Relaxed point defects in Mg2OSe (I-42d)

Each is one defect in a periodic cell, named by the atoms that it adds and removes. Nearby atoms may have rearranged, and its site needn't be the most stable one. Unless it was free, the lattice is the bulk crystal's, which may come from another functional.

Mg in place of one O atom (Mg25O11Se12, charge +2), relaxed in r2SCAN:
48
Lattice="-8.0647 2.6882 -4.87 -2.6882 8.0647 4.87 2.6882 8.0647 -4.87" pbc="T T T"
O -5.444 13.268 -7.374
O -5.395 8.007 -7.178
Se -2.51 10.564 -7.233
Mg -4.033 8.886 -6.022
Mg -6.702 7.154 -5.935
Mg -6.652 12.603 -5.758
O -2.724 13.384 -4.953
Se -5.575 16.075 -5.029
Se -5.196 5.39 -4.908
O -8.057 8.06 -4.795
O -2.642 8.079 -4.838
Se -5.297 10.717 -4.811
O -8.101 13.468 -4.787
Mg 1.469 9.316 -3.699
Mg -3.46 6.751 -3.607
Mg -7.145 9.412 -3.643
Mg -1.827 9.431 -3.64
Mg -3.49 12.091 -3.625
Mg -7.247 14.772 -3.552
Mg -6.692 4.042 -3.512
Mg 1.7 6.516 -3.49
O -8.052 10.761 -2.491
Se -0.144 13.399 -2.506
Se -5.322 13.485 -2.538
O -2.675 5.365 -2.407
Se -5.384 7.992 -2.405
O -2.658 10.744 -2.409
Se -0.05 8.096 -2.208
Mg -9.451 9.852 -1.419
Mg -6.655 11.639 -1.357
Mg -4.067 4.527 -1.287
Mg -4.045 15.349 -1.303
Mg -6.766 6.228 -1.197
Mg -4.018 9.86 -1.25
Mg -1.393 6.153 -1.11
Mg -1.384 11.629 -1.131
Se -2.667 2.697 -0.097
O -5.386 10.747 -0.102
Se -2.766 13.529 -0.037
Se -2.705 8.068 0.059
Mg -6.342 9.326 0.914
Mg -4.586 6.685 1.102
Mg -4.575 12.118 1.14
Mg -0.902 9.419 1.233
Mg -0.872 4.13 1.325
O -5.486 8.068 2.197
Se -2.639 10.906 2.356
Mg -4.101 9.058 3.117

Mg in place of one O atom (Mg25O11Se12, charge +3, atomic moments summing to 0.3 μB), relaxed in r2SCAN:
48
Lattice="-8.0647 2.6882 -4.87 -2.6882 8.0647 4.87 2.6882 8.0647 -4.87" pbc="T T T"
O -5.406 13.313 -7.275
Se -2.47 10.526 -7.193
O -5.452 7.962 -7.12
Mg -4.043 8.839 -6.017
Mg -6.691 7.042 -5.848
Mg -6.568 12.66 -5.601
Se -5.659 16.166 -5.056
Se -5.143 5.293 -4.933
O -8.044 8.028 -4.784
O -2.644 8.031 -4.846
Se -5.217 10.707 -4.837
Mg -7.081 9.424 -3.745
Mg -1.84 9.39 -3.65
Mg -3.451 6.707 -3.601
Mg -3.444 12.089 -3.635
Mg -7.315 14.83 -3.58
Mg 1.513 9.369 -3.547
Mg -6.554 4.21 -3.265
Mg 1.449 6.389 -3.291
Se -5.348 13.51 -2.697
O -7.997 10.779 -2.623
Se -0.181 13.421 -2.525
O -2.657 5.325 -2.399
Se -5.404 7.957 -2.441
O -2.647 10.727 -2.43
Se -0.042 8.117 -2.134
Mg -9.388 9.834 -1.652
Mg -6.604 11.627 -1.464
Mg -4.094 15.33 -1.365
Mg -4.012 9.83 -1.295
Mg -4.027 4.514 -1.242
Mg -1.387 11.619 -1.166
Mg -1.395 6.104 -1.085
Mg -6.766 6.32 -1.068
O -5.371 10.742 -0.164
O -5.388 5.334 -0.081
Se -2.807 13.514 -0.092
Se -2.639 2.695 -0.003
Se -2.704 8.053 0.014
O -0.057 10.816 0.064
Mg -6.382 9.353 0.834
Mg -4.575 6.723 1.084
Mg -4.587 12.094 1.115
Mg -0.913 9.427 1.159
Mg -0.824 4.184 1.435
O -5.544 8.082 2.139
Se -2.636 10.854 2.376
Mg -4.301 9.197 3.073

Mg in place of one O atom (Mg25O11Se12, charge +1, atomic moments summing to 0.3 μB), relaxed in r2SCAN:
48
Lattice="-8.0647 2.6882 -4.87 -2.6882 8.0647 4.87 2.6882 8.0647 -4.87" pbc="T T T"
O -5.437 13.313 -7.277
O -5.366 7.975 -7.169
Se -2.364 10.547 -7.11
Mg -6.695 7.139 -5.956
Mg -4.013 8.896 -6.047
Mg -6.689 12.549 -5.805
Se -5.646 16.189 -5.015
O -2.743 13.402 -4.934
Se -5.291 5.334 -4.811
O -8.04 8.062 -4.811
O -2.654 8.06 -4.834
Se -5.299 10.698 -4.803
Mg 1.559 9.264 -3.737
Mg -1.808 9.446 -3.679
Mg -3.509 6.756 -3.599
Mg -7.176 9.419 -3.634
Mg -3.513 12.103 -3.621
Mg -7.249 14.763 -3.583
Mg 1.859 6.582 -3.513
Mg -6.693 3.915 -3.3
Se -0.121 13.322 -2.586
O -8.087 10.78 -2.513
Se -5.352 13.484 -2.504
O -2.674 5.383 -2.414
Se -5.434 8.002 -2.378
O -2.67 10.743 -2.435
Se -0.076 8.097 -2.27
Mg -9.613 9.955 -1.468
Mg -4.04 9.874 -1.276
Mg -6.725 11.649 -1.332
Mg -4.022 15.349 -1.298
Mg -4.016 4.562 -1.214
Mg -1.377 11.623 -1.164
Mg -1.354 6.164 -1.145
Mg -6.829 6.273 -1.125
Se -2.582 2.669 -0.107
O -5.4 10.769 -0.118
Se -2.728 8.06 -0.002
Se -2.698 13.554 -0.041
O -0.041 10.761 0.064
Mg -6.338 9.337 0.911
Mg -4.556 6.68 1.121
Mg -4.569 12.145 1.118
Mg -0.955 9.427 1.218
Mg -0.819 4.091 1.311
O -5.506 8.051 2.155
Se -2.663 10.945 2.322
Mg -4.036 8.965 3.077

Mg in place of one Se atom (Mg25O12Se11, charge -2), loosely relaxed in r2SCAN:
48
Lattice="-8.0647 2.6882 -4.87 -2.6882 8.0647 4.87 2.6882 8.0647 -4.87" pbc="T T T"
O -5.325 8.163 -7.187
Mg -6.751 7.21 -6.162
Mg -6.838 13.058 -6.226
Mg -4.044 9.13 -5.829
Se -5.32 5.369 -5.093
O -2.667 7.978 -4.928
Se -5.382 16.006 -4.786
O -8.112 13.602 -4.688
Mg -5.49 11.356 -4.617
Mg -7.251 4.186 -3.856
Mg -3.624 6.701 -3.756
Mg -7.254 9.336 -3.718
Mg -1.932 9.408 -3.655
Mg -8.69 11.946 -3.715
Mg -3.048 12.025 -3.643
Mg 1.926 6.839 -3.534
Mg -7.108 14.739 -3.401
O -8.152 5.542 -2.782
Se -5.514 2.782 -2.593
O -2.689 5.394 -2.578
Se 0.081 8.275 -2.467
Se -5.46 7.889 -2.401
Se -5.185 13.154 -2.383
Se -0.091 13.304 -2.38
O -2.692 16.075 -2.44
O -8.137 10.59 -2.306
O -2.578 10.704 -2.184
Mg -1.285 6.338 -1.457
Mg -4.069 4.603 -1.378
Mg -9.454 9.741 -1.151
Mg -4.043 9.755 -1.232
Mg -6.73 11.43 -1.199
Mg -4.017 15.174 -1.218
Mg -6.878 5.878 -1.11
Mg -1.477 11.658 -0.88
Se -2.861 2.686 -0.209
O -0.092 5.369 -0.183
O -5.191 5.43 -0.006
Se -2.593 8.001 -0.018
O -5.377 10.621 0.037
Se -2.681 13.575 0.241
Mg -1.037 4.079 0.949
Mg -4.431 6.761 1.172
Mg -4.517 12.03 1.181
Mg -6.321 9.361 1.268
Se -2.66 10.663 2.342
Mg -4.054 8.926 3.621
O -2.712 8.071 4.812

Mg in place of one Se atom (Mg25O12Se11, charge -4), loosely relaxed in r2SCAN:
48
Lattice="-8.0647 2.6882 -4.87 -2.6882 8.0647 4.87 2.6882 8.0647 -4.87" pbc="T T T"
O -5.406 10.755 -9.64
Mg -6.184 9.563 -8.151
O -5.309 7.893 -7.427
Mg -4.01 8.888 -6.234
Mg -6.846 12.685 -6.216
Mg -6.639 7.271 -6.052
O -2.705 8.036 -4.972
Mg -5.417 10.813 -4.97
Se -5.419 5.285 -4.912
Se -5.283 16.064 -4.749
Mg -2.177 9.644 -3.866
Mg -3.602 6.726 -3.781
Mg -7.08 14.631 -3.653
Mg -7.301 9.355 -3.629
Mg -3.492 12.146 -3.609
Mg -7.254 3.972 -3.451
Se -0.261 8.285 -2.691
Se -5.178 2.677 -2.595
O -8.192 5.5 -2.619
O -2.675 5.421 -2.543
Se -5.483 7.801 -2.376
O -2.64 10.873 -2.289
Se 0.033 13.438 -2.345
O -8.196 10.617 -2.25
Se -5.253 13.472 -2.209
Mg -4.129 9.858 -1.462
Mg -1.307 6.36 -1.374
Mg -4.063 4.639 -1.31
Mg -6.701 11.524 -1.304
Mg -3.913 15.327 -1.114
Mg -6.921 5.91 -1.048
Mg -9.418 9.809 -0.974
Mg -1.424 11.711 -1.033
Se -2.763 2.768 -0.134
O -0.117 5.36 -0.112
Se -2.73 8.072 -0.063
O -5.308 10.706 -0.07
O -0.06 10.811 0.003
O -5.252 5.423 0.088
Se -2.624 13.566 0.198
Mg -0.987 4.056 1.058
Mg -0.635 9.205 1.096
Mg -6.072 9.359 1.179
Mg -4.492 12.083 1.161
Mg -4.393 6.732 1.261
Se -2.619 10.707 2.378
O -5.262 8.065 2.489
Mg -3.96 8.986 3.723

Mg in place of one Se atom (Mg25O12Se11, charge -3, atomic moments summing to 0.3 μB), relaxed in r2SCAN:
48
Lattice="-8.0647 2.6882 -4.87 -2.6882 8.0647 4.87 2.6882 8.0647 -4.87" pbc="T T T"
O -5.321 7.97 -7.363
Mg -6.858 12.804 -6.245
Mg -6.678 7.241 -6.081
Mg -4.022 8.9 -6.115
O -2.688 7.982 -4.96
Mg -5.399 10.957 -4.97
Se -5.393 5.341 -4.901
O 2.665 8.057 -4.834
Se -5.328 16.053 -4.793
Mg -2.132 9.575 -3.822
Mg -3.59 6.723 -3.727
Mg -7.252 9.336 -3.682
Mg -8.67 11.929 -3.747
Mg -7.269 4.057 -3.605
Mg -3.356 12.13 -3.628
Mg -7.104 14.683 -3.603
Mg 1.881 6.842 -3.414
O -8.181 5.528 -2.674
Se -0.168 8.272 -2.657
Se -5.324 2.709 -2.59
O -2.674 5.406 -2.516
Se -0.013 13.409 -2.364
O -2.635 16.101 -2.405
Se -5.44 7.911 -2.343
O -8.102 10.628 -2.278
O -2.644 10.82 -2.263
Se -5.286 13.333 -2.298
Mg -1.302 6.362 -1.373
Mg -4.067 4.605 -1.317
Mg -4.052 9.836 -1.284
Mg -6.729 11.531 -1.163
Mg -3.966 15.222 -1.168
Mg -6.906 5.929 -1.086
Mg -9.418 9.809 -1.077
Mg -1.433 11.693 -1.017
Se -2.794 2.729 -0.173
O -0.104 5.363 -0.131
O -5.239 5.444 0.04
Se -2.648 8.067 -0.007
O -5.33 10.693 0.018
O -0.053 10.843 0.04
Se -2.649 13.535 0.203
Mg -1.014 4.074 1.018
Mg -4.409 6.758 1.214
Mg -6.19 9.359 1.23
Mg -4.474 12.052 1.236
Se -2.605 10.677 2.395
Mg -4.005 8.947 3.685

One interstitial Li atom (LiMg24O12Se12, charge +1), loosely relaxed in r2SCAN:
49
Lattice="-8.0647 2.6882 -4.87 -2.6882 8.0647 4.87 2.6882 8.0647 -4.87" pbc="T T T"
O -5.391 10.754 -9.703
O -5.451 7.924 -7.383
Se -2.705 10.69 -7.285
O -5.4 13.45 -7.286
Mg -4.072 8.882 -6.108
Mg -6.764 12.6 -6.081
Mg -6.68 7.184 -5.877
O -2.706 8.02 -4.925
Se -5.459 10.711 -4.943
Se -0.024 10.757 -4.863
Se -5.334 5.336 -4.788
O -8.078 8.073 -4.806
Mg -3.573 12.051 -3.794
Mg -1.86 9.385 -3.725
Mg -6.94 14.802 -3.69
Mg -7.215 4.019 -3.601
Mg -3.503 6.71 -3.633
Mg 1.79 6.764 -3.614
Mg -7.217 9.403 -3.582
Se -5.314 8.094 -2.484
O -2.717 10.75 -2.535
Se -5.334 13.367 -2.471
O -2.655 5.374 -2.409
Se -0.059 8.079 -2.439
O -8.062 10.764 -2.39
O -2.686 16.113 -2.431
Mg -1.335 11.632 -1.429
Mg -6.678 6.268 -1.29
Mg -4.066 15.257 -1.281
Mg -4.03 4.494 -1.25
Mg -1.355 6.259 -1.154
Mg -9.417 9.913 -1.178
Mg -4.026 9.927 -1.248
Mg -6.712 11.608 -1.173
O -5.374 5.378 -0.057
Se -7.98 8.108 -0.051
Se -2.705 13.441 -0.052
Se -2.703 8.129 0.01
O -5.342 10.764 0.026
O -0.085 10.881 0.065
Mg -0.897 4.027 1.237
Mg -4.523 6.723 1.179
Mg -6.196 9.423 1.239
Mg -0.862 9.372 1.247
Li -1.299 12.079 1.214
Mg -4.491 12.095 1.253
Se -2.668 5.42 2.414
Se -2.674 10.748 2.549
Mg -4.072 8.891 3.701
